Relaxed structures: Bi3SbTe6

The Sb and Bi atoms of Bi3SbTe6 were arranged in different patterns on the sites that they share. All patterns used one cell of 20 atoms with 8 of these sites, and the atoms and the lattice relaxed.

Bi3SbTe6 (R-3m), R-3m order with 17% unlike pairs, relaxed in r2SCAN+rVV10 (VASP):
{"group": "R-3m", "cell": {"a": 4.37, "c": 125.445}, "sites": [["Bi", "6c", 0, 0, 0.2252], ["Bi", "6c", 0, 0, 0.2766], ["Bi", "6c", 0, 0, 0.4742], ["Sb", "6c", 0, 0, 0.0248], ["Te", "6c", 0, 0, 0.0705], ["Te", "6c", 0, 0, 0.1245], ["Te", "6c", 0, 0, 0.1786], ["Te", "6c", 0, 0, 0.3218], ["Te", "6c", 0, 0, 0.3736], ["Te", "6c", 0, 0, 0.4277]]}

Bi3SbTe6 (R-3m), R-3m order with 17% unlike pairs, relaxed in rev-vdW-DF2 (VASP):
{"group": "R-3m", "cell": {"a": 4.397, "c": 122.691}, "sites": [["Bi", "6c", 0, 0, 0.0254], ["Bi", "6c", 0, 0, 0.2237], ["Bi", "6c", 0, 0, 0.2745], ["Sb", "6c", 0, 0, 0.4755], ["Te", "6c", 0, 0, 0.0731], ["Te", "6c", 0, 0, 0.1264], ["Te", "6c", 0, 0, 0.1774], ["Te", "6c", 0, 0, 0.3222], ["Te", "6c", 0, 0, 0.3755], ["Te", "6c", 0, 0, 0.4286]]}

Bi3SbTe6 (R-3m), R-3m order with 0% unlike pairs, relaxed in r2SCAN+rVV10 (VASP):
{"group": "R-3m", "cell": {"a": 4.37, "c": 125.435}, "sites": [["Bi", "6c", 0, 0, 0.0988], ["Bi", "6c", 0, 0, 0.1503], ["Bi", "6c", 0, 0, 0.3994], ["Sb", "6c", 0, 0, 0.3488], ["Te", "3a", 0, 0, 0], ["Te", "3b", 0, 0, 0.5], ["Te", "6c", 0, 0, 0.0522], ["Te", "6c", 0, 0, 0.1968], ["Te", "6c", 0, 0, 0.2509], ["Te", "6c", 0, 0, 0.3046], ["Te", "6c", 0, 0, 0.4459]]}

Bi3SbTe6 (R-3m), R-3m order with 0% unlike pairs, relaxed in rev-vdW-DF2 (VASP):
{"group": "R-3m", "cell": {"a": 4.396, "c": 122.691}, "sites": [["Bi", "6c", 0, 0, 0.1009], ["Bi", "6c", 0, 0, 0.3501], ["Bi", "6c", 0, 0, 0.4008], ["Sb", "6c", 0, 0, 0.1508], ["Te", "3a", 0, 0, 0], ["Te", "3b", 0, 0, 0.5], ["Te", "6c", 0, 0, 0.0532], ["Te", "6c", 0, 0, 0.1962], ["Te", "6c", 0, 0, 0.2491], ["Te", "6c", 0, 0, 0.3023], ["Te", "6c", 0, 0, 0.4486]]}
